Relaxed structures from a DFT study of one Ca atom on free-standing pristine graphene

They can include metastable forms and reference structures, such as a clean host or a free molecule. Learned potentials proposed many of the starting structures, and made any amorphous part.

A slab (C72Ca), relaxed in r2SCAN+rVV10:
73
Lattice="14.7285 0 0 -7.3642 12.7552 0 0 0 14" pbc="T T F"
C 1.233 0.732 5.846
C 13.494 0.732 5.846
C -0.001 1.444 5.846
C 7.363 11.35 5.847
C -6.132 12.063 5.847
C 6.129 12.062 5.846
C 3.686 0.729 5.891
C 6.137 0.728 5.907
C 8.589 0.728 5.908
C 11.04 0.729 5.891
C 2.461 1.441 5.881
C 4.91 1.438 5.902
C 7.363 1.437 5.91
C 9.815 1.438 5.903
C 12.265 1.441 5.881
C -0.001 2.862 5.88
C 2.457 2.858 5.889
C 4.91 2.855 5.905
C 7.363 2.854 5.91
C 9.817 2.855 5.905
C 12.27 2.858 5.89
C -1.231 3.567 5.889
C 1.228 3.567 5.889
C 3.683 3.565 5.901
C 6.136 3.563 5.91
C 8.589 3.563 5.91
C 11.043 3.564 5.902
C -1.229 4.982 5.901
C 1.227 4.982 5.901
C 3.682 4.982 5.906
C 6.136 4.98 5.91
C 8.591 4.98 5.91
C 11.045 4.981 5.907
C -2.457 5.69 5.907
C -0.001 5.69 5.904
C 2.455 5.69 5.906
C 4.908 5.689 5.909
C 7.363 5.688 5.91
C 9.817 5.689 5.909
C -2.455 7.106 5.91
C -0.001 7.106 5.91
C 2.454 7.106 5.909
C 4.907 7.105 5.907
C 7.363 7.104 5.906
C 9.819 7.105 5.908
C -3.683 7.813 5.908
C -1.229 7.815 5.911
C 1.226 7.814 5.91
C 3.68 7.813 5.907
C 6.135 7.812 5.903
C 8.591 7.812 5.903
C -3.681 9.23 5.904
C -1.228 9.231 5.911
C 1.226 9.231 5.91
C 3.679 9.23 5.903
C 6.134 9.227 5.892
C 8.592 9.227 5.892
C -4.908 9.937 5.892
C -2.455 9.94 5.906
C -0.001 9.94 5.911
C 2.452 9.939 5.906
C 4.905 9.936 5.892
C 7.363 9.932 5.883
C -4.903 11.353 5.883
C -2.453 11.357 5.903
C -0.001 11.357 5.91
C 2.451 11.357 5.903
C 4.901 11.353 5.882
C -3.679 12.066 5.892
C -1.227 12.067 5.908
C 1.224 12.067 5.908
C 3.676 12.065 5.891
Ca -0.006 0.012 8.154

A slab (C72Ca), relaxed in r2SCAN+rVV10:
73
Lattice="14.7285 0 0 -7.3642 12.7552 0 0 0 14" pbc="T T F"
C 1.218 0.686 5.845
C -0.016 1.399 5.845
C 2.451 1.399 5.847
C -0.016 2.824 5.846
C 2.452 2.824 5.846
C 1.218 3.536 5.846
C 3.68 0.69 5.881
C 6.13 0.693 5.899
C 8.582 0.694 5.905
C 11.035 0.693 5.899
C 13.484 0.69 5.879
C 4.904 1.402 5.889
C 7.356 1.403 5.903
C 9.808 1.403 5.903
C 12.259 1.402 5.888
C 4.905 2.821 5.888
C 7.356 2.82 5.901
C 9.808 2.819 5.902
C 12.259 2.821 5.888
C -1.244 3.533 5.88
C 3.68 3.533 5.88
C 6.129 3.53 5.897
C 8.582 3.529 5.903
C 11.034 3.53 5.898
C -1.24 4.95 5.887
C 6.129 4.947 5.899
C 8.582 4.946 5.903
C 11.036 4.947 5.9
C 1.218 4.955 5.879
C 3.676 4.95 5.886
C -2.466 5.656 5.897
C -0.011 5.659 5.886
C 2.447 5.659 5.886
C 4.902 5.656 5.896
C 7.355 5.655 5.903
C 9.808 5.655 5.904
C -2.464 7.073 5.901
C -0.01 7.074 5.896
C 2.446 7.074 5.896
C 4.9 7.073 5.901
C 7.355 7.072 5.904
C 9.81 7.072 5.905
C -3.692 7.78 5.904
C -1.238 7.782 5.9
C 1.218 7.782 5.898
C 3.674 7.782 5.901
C 6.127 7.78 5.903
C 8.582 7.78 5.905
C -3.69 9.197 5.903
C -1.237 9.198 5.903
C 1.218 9.198 5.903
C 3.672 9.198 5.903
C 6.126 9.197 5.902
C 8.582 9.196 5.901
C -4.919 9.904 5.899
C -2.464 9.905 5.902
C -0.01 9.906 5.904
C 2.445 9.906 5.904
C 4.899 9.905 5.902
C 7.354 9.904 5.898
C -4.917 11.319 5.889
C -2.462 11.322 5.899
C -0.009 11.323 5.905
C 2.445 11.323 5.905
C 4.898 11.322 5.898
C 7.353 11.319 5.887
C -6.147 12.024 5.879
C -3.689 12.028 5.889
C -1.236 12.032 5.902
C 1.218 12.032 5.906
C 3.671 12.031 5.901
C 6.124 12.028 5.887
Ca 1.215 2.108 8.155

A slab (C72Ca), relaxed in r2SCAN+rVV10:
73
Lattice="14.7285 0 0 -7.3642 12.7552 0 0 0 14" pbc="T T F"
C 11.039 0.713 5.847
C 13.507 0.713 5.846
C 12.273 1.426 5.846
C 4.908 11.331 5.845
C 3.674 12.043 5.845
C 6.142 12.044 5.846
C 1.231 0.71 5.898
C 3.683 0.709 5.922
C 6.134 0.709 5.922
C 8.586 0.71 5.899
C 0.006 1.422 5.885
C 2.456 1.419 5.914
C 4.908 1.418 5.926
C 7.361 1.419 5.916
C 9.81 1.422 5.887
C 0.002 2.839 5.898
C 2.455 2.836 5.919
C 4.909 2.835 5.928
C 7.362 2.836 5.921
C 9.815 2.839 5.9
C 12.273 2.844 5.887
C -1.226 3.548 5.899
C 1.228 3.546 5.915
C 3.681 3.544 5.928
C 6.135 3.544 5.929
C 8.588 3.545 5.917
C 11.043 3.548 5.9
C -1.228 4.963 5.916
C 1.227 4.963 5.923
C 3.681 4.961 5.929
C 6.136 4.961 5.929
C 8.59 4.962 5.924
C 11.045 4.963 5.917
C -2.456 5.671 5.921
C 0 5.671 5.923
C 2.454 5.67 5.926
C 4.908 5.669 5.928
C 7.363 5.67 5.928
C 9.817 5.671 5.924
C -2.456 7.087 5.929
C -0.001 7.087 5.927
C 2.453 7.086 5.923
C 4.908 7.085 5.92
C 7.364 7.086 5.924
C 9.818 7.087 5.928
C -3.683 7.796 5.93
C -1.229 7.795 5.929
C 1.226 7.794 5.923
C 3.68 7.793 5.915
C 6.136 7.793 5.916
C 8.591 7.794 5.924
C -3.682 9.212 5.928
C -1.229 9.212 5.928
C 1.224 9.211 5.915
C 3.679 9.208 5.898
C 6.138 9.208 5.899
C 8.593 9.211 5.916
C -4.91 9.921 5.92
C -2.456 9.921 5.928
C -0.003 9.92 5.92
C 2.45 9.917 5.898
C 4.908 9.913 5.886
C 7.366 9.918 5.899
C -4.908 11.338 5.915
C -2.456 11.338 5.926
C -0.003 11.338 5.915
C 2.446 11.334 5.885
C 7.371 11.334 5.886
C -6.133 12.047 5.898
C -3.682 12.048 5.922
C -1.23 12.048 5.922
C 1.221 12.046 5.898
Ca 12.273 0 8.154

A slab (C72), relaxed in r2SCAN+rVV10:
72
Lattice="14.7285 0 0 -7.3642 12.7552 0 0 0 14" pbc="T T F"
C 1.226 0.709 7.025
C 3.681 0.709 7.003
C 6.136 0.709 6.982
C 8.59 0.709 6.982
C 11.045 0.709 7.003
C 13.5 0.709 7.025
C -0.001 1.418 7.026
C 2.453 1.418 7.014
C 4.908 1.418 6.99
C 7.363 1.418 6.978
C 9.818 1.418 6.99
C 12.272 1.418 7.014
C -0.001 2.835 7.015
C 2.453 2.835 7.005
C 4.908 2.835 6.985
C 7.363 2.835 6.976
C 9.818 2.835 6.986
C 12.273 2.835 7.006
C -1.229 3.544 7.006
C 1.226 3.544 7.006
C 3.681 3.544 6.991
C 6.135 3.544 6.977
C 8.59 3.544 6.977
C 11.045 3.544 6.992
C -1.228 4.961 6.992
C 1.226 4.961 6.991
C 3.681 4.961 6.983
C 6.136 4.961 6.975
C 8.59 4.961 6.976
C 11.045 4.961 6.985
C -2.456 5.67 6.985
C -0.001 5.67 6.987
C 2.453 5.67 6.983
C 4.908 5.67 6.977
C 7.363 5.67 6.975
C 9.818 5.67 6.979
C -2.456 7.087 6.979
C -0.001 7.087 6.977
C 2.454 7.087 6.977
C 4.908 7.087 6.98
C 7.363 7.087 6.982
C 9.818 7.087 6.982
C -3.683 7.796 6.982
C -1.229 7.796 6.976
C 1.226 7.796 6.975
C 3.681 7.796 6.98
C 6.136 7.796 6.986
C 8.59 7.796 6.988
C -3.683 9.213 6.988
C -1.229 9.213 6.975
C 1.226 9.213 6.974
C 3.681 9.213 6.986
C 6.136 9.213 6.999
C 8.59 9.213 7
C -4.911 9.922 7.001
C -2.456 9.921 6.984
C -0.001 9.921 6.974
C 2.454 9.921 6.982
C 4.908 9.921 6.999
C 7.363 9.922 7.009
C -4.911 11.339 7.011
C -2.456 11.339 6.989
C -0.001 11.339 6.977
C 2.454 11.339 6.987
C 4.908 11.339 7.01
C 7.363 11.339 7.022
C -6.138 12.047 7.023
C -3.684 12.047 7.003
C -1.229 12.047 6.982
C 1.226 12.047 6.981
C 3.681 12.047 7.001
C 6.136 12.047 7.023
